Relaxed surfaces of Sc3GeS2 (Immm)

Miller indices refer to the conventional cell with roughly a = 3.8 Å, b = 5.3 Å, c = 11.3 Å. A slab's termination, or an adsorbate's site, needn't be the most stable one. Unless it was free, the lattice is the bulk crystal's, which may come from another functional.

A (103) slab with H added as an adsorbate (3 Ge, 1 H, 6 S and 9 Sc atoms), relaxed in RPBE with the first 12 atoms held:
19
Lattice="5.3813 0 0 -2.6907 8.0776 0 0 0 20.289" pbc="T T F"
Ge 0 5.422 5.923
S 2.691 2.658 6.134
S 0 0.022 6.216
Sc 0 2.711 6.296
Sc 2.691 5.4 6.33
Sc 0 8.074 6.398
Sc 0 0.023 8.938
S 2.691 0.003 8.916
Ge 0 2.711 8.895
Sc 2.691 2.711 8.895
Sc 0 5.399 8.851
S 2.691 5.419 8.873
Sc 2.686 0.141 11.394
Sc 2.69 5.443 11.388
Sc -0.006 2.827 11.501
S -0.005 5.473 11.581
S 2.686 2.833 11.653
Ge -0.004 0.108 11.879
H 2.68 6.874 12.905

A (103) slab with H added as an adsorbate (3 Ge, 1 H, 6 S and 9 Sc atoms), relaxed in RPBE with the first 12 atoms held:
19
Lattice="5.3813 0 0 -2.6907 8.0776 0 0 0 20.289" pbc="T T F"
Ge 0 5.422 5.923
S 2.691 2.658 6.134
S 0 0.022 6.216
Sc 0 2.711 6.296
Sc 2.691 5.4 6.33
Sc 0 8.074 6.398
Sc 0 0.023 8.938
S 2.691 0.003 8.916
Ge 0 2.711 8.895
Sc 2.691 2.711 8.895
Sc 0 5.399 8.851
S 2.691 5.419 8.873
Sc 2.691 0.034 11.481
Sc 0 2.737 11.517
S 0 5.422 11.527
S 2.691 2.71 11.572
Sc 2.691 5.4 11.708
Ge 0 0.056 11.81
H 2.691 5.178 13.521

A (103) slab with OH added as an adsorbate (3 Ge, 1 H, 1 O, 6 S and 9 Sc atoms), relaxed in RPBE with the first 12 atoms held:
20
Lattice="5.3813 0 0 -2.6907 8.0776 0 0 0 20.289" pbc="T T F"
Ge 0 5.422 5.923
S 2.691 2.658 6.134
S 0 0.022 6.216
Sc 0 2.711 6.296
Sc 2.691 5.4 6.33
Sc 0 8.074 6.398
Sc 0 0.023 8.938
S 2.691 0.003 8.916
Ge 0 2.711 8.895
Sc 2.691 2.711 8.895
Sc 0 5.399 8.851
S 2.691 5.419 8.873
Sc 2.691 0.034 11.468
Sc 0 2.725 11.499
S 0 5.416 11.535
S 2.69 2.717 11.567
Ge 0 0.06 11.816
Sc 2.692 5.404 12.015
O 2.692 5.181 13.887
H 2.693 5.752 14.666

A (103) slab with OH added as an adsorbate (3 Ge, 1 H, 1 O, 6 S and 9 Sc atoms), relaxed in RPBE with the first 12 atoms held:
20
Lattice="5.3813 0 0 -2.6907 8.0776 0 0 0 20.289" pbc="T T F"
Ge 0 5.422 5.923
S 2.691 2.658 6.134
S 0 0.022 6.216
Sc 0 2.711 6.296
Sc 2.691 5.4 6.33
Sc 0 8.074 6.398
Sc 0 0.023 8.938
S 2.691 0.003 8.916
Ge 0 2.711 8.895
Sc 2.691 2.711 8.895
Sc 0 5.399 8.851
S 2.691 5.419 8.873
S 2.923 2.638 11.442
S -0.253 5.522 11.399
Sc 2.675 0.032 11.456
Sc 0.254 2.835 11.675
Sc 2.432 5.313 11.684
Ge 5.365 0.019 11.866
O 1.463 4.174 13.21
H 0.873 4.725 13.755

A (103) slab (3 Ge, 6 S and 9 Sc atoms), relaxed in RPBE with the first 12 atoms held:
18
Lattice="5.3813 0 0 -2.6907 8.0776 0 0 0 20.289" pbc="T T F"
Ge 0 5.422 5.923
S 2.691 2.658 6.134
S 0 0.022 6.216
Sc 0 2.711 6.296
Sc 2.691 5.4 6.33
Sc 0 8.074 6.398
Sc 0 0.023 8.938
S 2.691 0.003 8.916
Ge 0 2.711 8.895
Sc 2.691 2.711 8.895
Sc 0 5.399 8.851
S 2.691 5.419 8.873
Sc 2.692 5.428 11.392
Sc 2.691 0.023 11.457
Sc 0 2.712 11.491
S 0 5.402 11.575
S 2.69 2.764 11.651
Ge 0 0.002 11.86

A (010) slab (3 Ge, 6 S and 9 Sc atoms), relaxed in RPBE:
18
Lattice="3.8013 0 0 0 11.4427 0 0 0 20.2813" pbc="T T F"
Ge 1.901 5.721 7.271
S 1.901 1.868 7.357
S 1.901 9.575 7.357
Sc 0 0 7.587
Sc 0 3.8 7.596
Sc 0 7.642 7.596
Ge 0 0 10.141
Sc 1.901 1.913 10.141
S 0 3.808 10.141
Sc 1.901 5.721 10.141
S 0 7.635 10.141
Sc 1.901 9.53 10.141
Sc 0 0 12.694
Sc 0 3.8 12.685
Sc 0 7.642 12.685
S 1.901 1.868 12.924
S 1.901 9.575 12.924
Ge 1.901 5.721 13.01

A (010) slab with H added as an adsorbate (6 Ge, 1 H, 12 S and 18 Sc atoms), relaxed in RPBE with the first 24 atoms held:
37
Lattice="7.6027 0 0 0 11.4427 0 0 0 20.2813" pbc="T T F"
Ge 1.901 5.721 6.021
Ge 5.702 5.721 6.021
S 1.901 1.868 6.107
S 5.702 1.868 6.107
S 1.901 9.575 6.107
S 5.702 9.575 6.107
Sc 0 0 6.337
Sc 3.801 0 6.337
Sc 0 3.8 6.346
Sc 3.801 3.8 6.346
Sc 0 7.642 6.346
Sc 3.801 7.642 6.346
Ge 0 0 8.891
Ge 3.801 0 8.891
Sc 1.901 1.913 8.891
Sc 5.702 1.913 8.891
S 0 3.808 8.891
S 3.801 3.808 8.891
Sc 1.901 5.721 8.891
Sc 5.702 5.721 8.891
S 0 7.635 8.891
S 3.801 7.635 8.891
Sc 1.901 9.53 8.891
Sc 5.702 9.53 8.891
Sc 0.007 0 11.447
Sc 3.798 0 11.446
Sc 3.82 3.719 11.425
Sc 7.585 3.849 11.427
Sc 7.585 7.593 11.427
Sc 3.82 7.724 11.425
S 1.894 1.86 11.683
S 5.72 1.861 11.683
Ge 5.624 5.721 11.739
S 1.894 9.583 11.683
S 5.72 9.582 11.683
Ge 2.036 5.721 11.788
H 0.405 5.721 12.389

A (010) slab with H added as an adsorbate (6 Ge, 1 H, 12 S and 18 Sc atoms), relaxed in RPBE with the first 24 atoms held:
37
Lattice="7.6027 0 0 0 11.4427 0 0 0 20.2813" pbc="T T F"
Ge 1.901 5.721 6.021
Ge 5.702 5.721 6.021
S 1.901 1.868 6.107
S 5.702 1.868 6.107
S 1.901 9.575 6.107
S 5.702 9.575 6.107
Sc 0 0 6.337
Sc 3.801 0 6.337
Sc 0 3.8 6.346
Sc 3.801 3.8 6.346
Sc 0 7.642 6.346
Sc 3.801 7.642 6.346
Ge 0 0 8.891
Ge 3.801 0 8.891
Sc 1.901 1.913 8.891
Sc 5.702 1.913 8.891
S 0 3.808 8.891
S 3.801 3.808 8.891
Sc 1.901 5.721 8.891
Sc 5.702 5.721 8.891
S 0 7.635 8.891
S 3.801 7.635 8.891
Sc 1.901 9.53 8.891
Sc 5.702 9.53 8.891
Sc 0 3.79 11.443
Sc 3.801 3.802 11.435
Sc 3.801 7.643 11.436
Sc 0 7.655 11.443
Sc 3.801 0.001 11.455
S 1.93 1.899 11.62
S 5.672 1.899 11.62
S 1.93 9.546 11.62
S 5.673 9.546 11.62
Sc 0 0.001 11.65
Ge 1.894 5.722 11.758
Ge 5.709 5.722 11.758
H 0 0.002 13.507

A (010) slab with OH added as an adsorbate (6 Ge, 1 H, 1 O, 12 S and 18 Sc atoms), relaxed in RPBE with the first 24 atoms held:
38
Lattice="7.6027 0 0 0 11.4427 0 0 0 20.2813" pbc="T T F"
Ge 1.901 5.721 6.021
Ge 5.702 5.721 6.021
S 1.901 1.868 6.107
S 5.702 1.868 6.107
S 1.901 9.575 6.107
S 5.702 9.575 6.107
Sc 0 0 6.337
Sc 3.801 0 6.337
Sc 0 3.8 6.346
Sc 3.801 3.8 6.346
Sc 0 7.642 6.346
Sc 3.801 7.642 6.346
Ge 0 0 8.891
Ge 3.801 0 8.891
Sc 1.901 1.913 8.891
Sc 5.702 1.913 8.891
S 0 3.808 8.891
S 3.801 3.808 8.891
Sc 1.901 5.721 8.891
Sc 5.702 5.721 8.891
S 0 7.635 8.891
S 3.801 7.635 8.891
Sc 1.901 9.53 8.891
Sc 5.702 9.53 8.891
Sc 0 0 11.441
Sc 0 3.815 11.434
Sc 3.801 3.794 11.431
Sc 0 7.627 11.434
Sc 3.801 7.649 11.431
S 1.867 1.902 11.609
S 5.736 1.901 11.609
S 1.867 9.541 11.609
S 5.736 9.542 11.609
Sc 3.803 0 11.834
Ge 1.91 5.721 11.765
Ge 5.693 5.721 11.765
O 3.796 0 13.713
H 3.742 0 14.674

A (010) slab with OH added as an adsorbate (6 Ge, 1 H, 1 O, 12 S and 18 Sc atoms), relaxed in RPBE with the first 24 atoms held:
38
Lattice="7.6027 0 0 0 11.4427 0 0 0 20.2813" pbc="T T F"
Ge 1.901 5.721 6.021
Ge 5.702 5.721 6.021
S 1.901 1.868 6.107
S 5.702 1.868 6.107
S 1.901 9.575 6.107
S 5.702 9.575 6.107
Sc 0 0 6.337
Sc 3.801 0 6.337
Sc 0 3.8 6.346
Sc 3.801 3.8 6.346
Sc 0 7.642 6.346
Sc 3.801 7.642 6.346
Ge 0 0 8.891
Ge 3.801 0 8.891
Sc 1.901 1.913 8.891
Sc 5.702 1.913 8.891
S 0 3.808 8.891
S 3.801 3.808 8.891
Sc 1.901 5.721 8.891
Sc 5.702 5.721 8.891
S 0 7.635 8.891
S 3.801 7.635 8.891
Sc 1.901 9.53 8.891
Sc 5.702 9.53 8.891
Sc 3.8 3.868 11.417
Sc 3.805 7.608 11.447
Sc 7.602 7.694 11.441
Sc 3.796 11.379 11.422
S 2.095 1.886 11.453
S 5.492 1.882 11.463
Sc 0.01 0.235 11.654
Sc 0.016 3.552 11.701
S 1.883 9.595 11.683
S 5.721 9.6 11.69
Ge 1.842 5.704 11.785
Ge 5.768 5.697 11.79
O 0.051 1.779 13.229
H 6.844 1.793 13.769

A (010) slab (6 Ge, 12 S and 18 Sc atoms), relaxed in RPBE with the first 24 atoms held:
36
Lattice="7.6027 0 0 0 11.4427 0 0 0 20.2813" pbc="T T F"
Ge 1.901 5.721 6.021
Ge 5.702 5.721 6.021
S 1.901 1.868 6.107
S 5.702 1.868 6.107
S 1.901 9.575 6.107
S 5.702 9.575 6.107
Sc 0 0 6.337
Sc 3.801 0 6.337
Sc 0 3.8 6.346
Sc 3.801 3.8 6.346
Sc 0 7.642 6.346
Sc 3.801 7.642 6.346
Ge 0 0 8.891
Ge 3.801 0 8.891
Sc 1.901 1.913 8.891
Sc 5.702 1.913 8.891
S 0 3.808 8.891
S 3.801 3.808 8.891
Sc 1.901 5.721 8.891
Sc 5.702 5.721 8.891
S 0 7.635 8.891
S 3.801 7.635 8.891
Sc 1.901 9.53 8.891
Sc 5.702 9.53 8.891
Sc 0 0 11.445
Sc 3.803 0 11.441
Sc 0 3.802 11.434
Sc 3.801 3.801 11.434
Sc 0 7.641 11.434
Sc 3.801 7.642 11.434
S 1.9 1.868 11.673
S 5.703 1.867 11.673
S 1.9 9.575 11.673
S 5.703 9.576 11.673
Ge 1.901 5.721 11.763
Ge 5.702 5.721 11.763
